Relaxed structures: R-3c GaF3(01-12) on P3121 AlPO4(10-10)

2 cells of GaF3(01-12) on 1 of AlPO4(10-10), with [2-1-10] along [1-210]; the film is strained by +4.5% and +1.3% in the plane and −0.1% along its normal. The learned potential PET-MAD placed the film on the substrate, for up to three pairs of terminations. DFT then relaxed up to 6 Å on each side of the interface, with the rest of the substrate held and the rest of the film rigid, and the same atoms of each slab alone.

The interface (15 Al, 72 F, 24 Ga, 60 O and 15 P atoms), relaxed in r2SCAN+rVV10:
186
Lattice="4.8919 0 0 0 10.8831 0 0 0 60.48" pbc="T T F"
O 4.5 2.461 7.615
O 2.451 1.32 8.652
P 3.928 1.812 8.78
O 4.664 0.504 9.286
Al 1.43 0.247 9.455
O 3.707 8.447 9.989
O 3.943 2.711 10.084
O 1.906 10.123 10.715
P 2.846 8.904 11.075
Al 3.436 2.731 11.679
O 1.879 7.85 11.661
O 1.774 2.127 11.851
O 3.637 9.487 12.319
O 3.629 4.21 12.503
O 4.44 1.387 12.8
O 4.465 6.528 12.905
Al 1.153 7.257 13.082
P 1.083 1.711 13.151
P 3.583 5.421 13.452
Al 3.459 10.724 13.458
O 2.152 5.903 13.64
O 1.815 0.494 13.708
O 1.104 2.861 14.137
O 1.078 8.542 14.298
O 4.102 4.93 14.808
O 4.196 10.214 14.944
Al 0.189 3.628 15.426
P 0.192 9.069 15.426
O 4.196 7.925 15.907
O 4.102 2.325 16.044
O 1.083 9.581 16.551
O 1.154 4.297 16.701
O 2.153 1.303 17.169
O 1.988 6.586 17.182
P 3.573 1.814 17.378
Al 3.575 7.255 17.381
Al 1.129 0 17.707
P 1.127 5.442 17.71
O 4.434 0.669 17.906
O 4.599 5.953 17.92
O 3.6 2.959 18.387
O 3.529 8.558 18.537
O 1.656 4.93 19.045
O 1.75 10.214 19.181
Al 2.635 3.628 19.662
P 2.638 9.069 19.662
O 1.75 7.925 20.144
O 1.656 2.325 20.28
O 3.529 9.581 20.787
O 3.6 4.297 20.937
O 4.599 1.303 21.405
O 4.434 6.586 21.419
P 1.127 1.814 21.615
Al 1.129 7.255 21.617
Al 3.575 0 21.944
P 3.573 5.442 21.946
O 1.988 0.669 22.142
O 2.153 5.953 22.156
O 1.154 2.959 22.624
O 1.083 8.558 22.774
O 4.102 4.93 23.281
O 4.196 10.214 23.417
Al 0.189 3.628 23.899
P 0.192 9.069 23.899
O 4.196 7.925 24.38
O 4.102 2.325 24.517
O 1.084 9.601 25.021
O 1.121 4.409 25.146
O 1.828 6.76 25.641
O 2.147 1.368 25.669
P 3.588 1.819 25.868
Al 3.476 7.412 25.889
Al 1.167 0 26.246
P 1.099 5.528 26.167
O 4.461 0.694 26.388
O 4.449 5.838 26.519
O 3.672 3.013 26.835
O 3.634 8.653 27.017
O 1.782 5.057 27.442
Al 3.442 4.487 27.647
O 1.958 10.373 27.659
P 2.849 9.257 28.264
O 1.846 8.116 28.617
O 3.843 4.46 29.292
O 3.743 9.678 29.345
O 4.528 6.782 29.603
Al 1.214 7.371 30.018
P 3.744 5.649 30.289
O 2.278 6.046 30.424
F 1.022 8.254 31.491
O 4.392 5.297 31.603
F 0.784 2.585 31.668
F 2.49 9.83 32.91
F 2.918 1.6 32.958
F 2.905 7.134 32.993
F 2.333 4.402 33.053
Ga 1.351 2.793 33.31
Ga 3.868 5.46 33.378
Ga 1.461 8.246 33.37
Ga 3.804 0.109 33.54
F 4.879 9.432 33.599
F 0.427 6.715 33.735
F 0.438 1.085 33.829
F 4.803 3.916 33.927
F 1.959 2.834 35.144
F 3.131 0.125 35.245
F 3.257 5.68 35.166
F 1.988 8.414 35.166
F 4.779 1.892 36.514
F 0.416 4.623 36.524
F 4.807 7.352 36.518
F 0.388 10.056 36.499
Ga 1.379 3.024 36.925
Ga 3.83 5.745 36.944
Ga 3.823 0.308 36.98
Ga 1.383 8.468 36.955
F 2.331 1.412 37.387
F 2.857 4.154 37.408
F 2.331 6.854 37.387
F 2.857 9.595 37.408
F 4.469 0.475 38.704
F 0.724 3.196 38.705
F 4.469 5.917 38.704
F 0.724 8.637 38.705
F 2.886 2.289 40.025
F 2.326 5.005 40.025
F 2.886 7.73 40.025
F 2.326 10.447 40.025
Ga 3.82 0.677 40.472
Ga 1.381 3.399 40.465
Ga 3.82 6.119 40.472
Ga 1.381 8.841 40.465
F 0.411 1.812 40.937
F 4.777 4.511 40.916
F 0.411 7.253 40.937
F 4.777 9.953 40.916
F 3.169 0.854 42.233
F 2.023 3.575 42.232
F 3.169 6.295 42.233
F 2.023 9.017 42.232
F 4.772 2.663 43.553
F 0.44 5.388 43.554
F 4.772 8.105 43.553
F 0.44 10.83 43.554
Ga 3.827 1.057 43.993
Ga 1.374 3.777 44
Ga 3.827 6.499 43.993
Ga 1.374 9.219 44
F 2.331 2.17 44.444
F 2.331 7.611 44.444
F 2.857 4.911 44.465
F 2.857 10.353 44.465
F 4.469 1.233 45.761
F 0.724 3.953 45.762
F 4.469 6.675 45.761
F 0.724 9.395 45.762
F 2.326 0.321 47.082
F 2.886 3.046 47.082
F 2.326 5.763 47.082
F 2.886 8.488 47.082
Ga 1.376 4.146 47.486
Ga 1.376 9.588 47.486
Ga 3.818 1.429 47.554
Ga 3.818 6.871 47.554
F 0.418 2.548 47.964
F 4.798 5.27 47.957
F 0.418 7.989 47.964
F 4.798 10.712 47.957
F 2.071 4.269 49.214
F 2.071 9.71 49.214
F 3.242 1.554 49.369
F 3.242 6.996 49.369
F 0.278 0.399 50.668
F 4.766 3.286 50.669
F 0.278 5.841 50.668
F 4.766 8.727 50.669
Ga 1.361 4.359 50.912
Ga 1.361 9.8 50.912
Ga 3.763 1.654 51.228
Ga 3.763 7.096 51.228
F 2.268 2.867 51.532
F 2.268 8.309 51.532
F 2.642 0.07 51.582
F 2.642 5.512 51.582
F 4.403 1.749 52.844
F 4.403 7.191 52.844

The strained slab of R-3c GaF3(01-12) alone (72 F and 24 Ga atoms), relaxed in r2SCAN+rVV10:
96
Lattice="4.8919 0 0 0 10.8831 0 0 0 34.56" pbc="T T F"
F 0.816 2.701 6.679
F 0.817 8.142 6.679
F 2.566 4.368 7.942
F 2.566 9.809 7.942
F 2.938 1.582 7.998
F 2.939 7.024 7.998
Ga 1.442 2.79 8.299
Ga 1.442 8.232 8.299
Ga 3.845 0.084 8.601
Ga 3.844 5.526 8.601
F 0.441 1.158 8.842
F 0.038 4.043 8.847
F 0.442 6.6 8.841
F 0.038 9.485 8.848
F 1.969 2.897 10.155
F 1.969 8.337 10.155
F 3.132 0.172 10.296
F 3.131 5.613 10.296
F 4.794 1.89 11.553
F 0.394 4.611 11.557
F 4.794 7.331 11.553
F 0.393 10.052 11.556
Ga 3.824 0.301 12.024
Ga 1.384 3.019 11.961
Ga 3.824 5.743 12.024
Ga 1.384 8.46 11.961
F 2.328 1.408 12.433
F 2.328 6.849 12.433
F 2.854 4.149 12.454
F 2.854 9.591 12.454
F 4.465 0.471 13.749
F 4.465 5.913 13.749
F 0.72 3.191 13.75
F 0.72 8.633 13.75
F 2.883 2.284 15.071
F 2.322 5.001 15.07
F 2.883 7.726 15.071
F 2.322 10.442 15.07
Ga 3.817 0.673 15.517
Ga 1.378 3.395 15.51
Ga 3.817 6.115 15.517
Ga 1.378 8.836 15.51
F 0.408 1.807 15.982
F 4.774 4.507 15.961
F 0.408 7.249 15.982
F 4.774 9.949 15.961
F 3.166 0.849 17.279
F 2.019 3.571 17.278
F 3.166 6.291 17.279
F 2.019 9.012 17.278
F 4.768 2.659 18.599
F 0.437 5.384 18.599
F 4.768 8.101 18.599
F 0.437 10.825 18.599
Ga 3.824 1.053 19.039
Ga 1.371 3.773 19.046
Ga 3.824 6.494 19.039
Ga 1.371 9.214 19.046
F 2.328 2.165 19.49
F 2.854 4.907 19.511
F 2.328 7.607 19.49
F 2.854 10.349 19.511
F 4.465 1.229 20.806
F 0.72 3.949 20.807
F 4.465 6.67 20.806
F 0.72 9.39 20.807
F 2.322 0.317 22.127
F 2.883 3.042 22.128
F 2.322 5.759 22.127
F 2.883 8.483 22.128
Ga 1.373 4.142 22.531
Ga 1.373 9.583 22.531
Ga 3.814 1.425 22.599
Ga 3.814 6.866 22.599
F 0.414 2.543 23.009
F 4.795 5.266 23.003
F 0.414 7.985 23.009
F 4.795 10.707 23.003
F 2.068 4.265 24.259
F 2.068 9.706 24.259
F 3.239 1.55 24.414
F 3.239 6.991 24.414
F 0.275 0.395 25.714
F 4.762 3.281 25.714
F 0.275 5.836 25.714
F 4.762 8.723 25.714
Ga 1.357 4.354 25.958
Ga 1.357 9.796 25.958
Ga 3.76 1.65 26.273
Ga 3.76 7.091 26.273
F 2.639 0.066 26.627
F 2.265 2.863 26.577
F 2.639 5.507 26.627
F 2.265 8.304 26.577
F 4.4 1.745 27.889
F 4.4 7.186 27.889
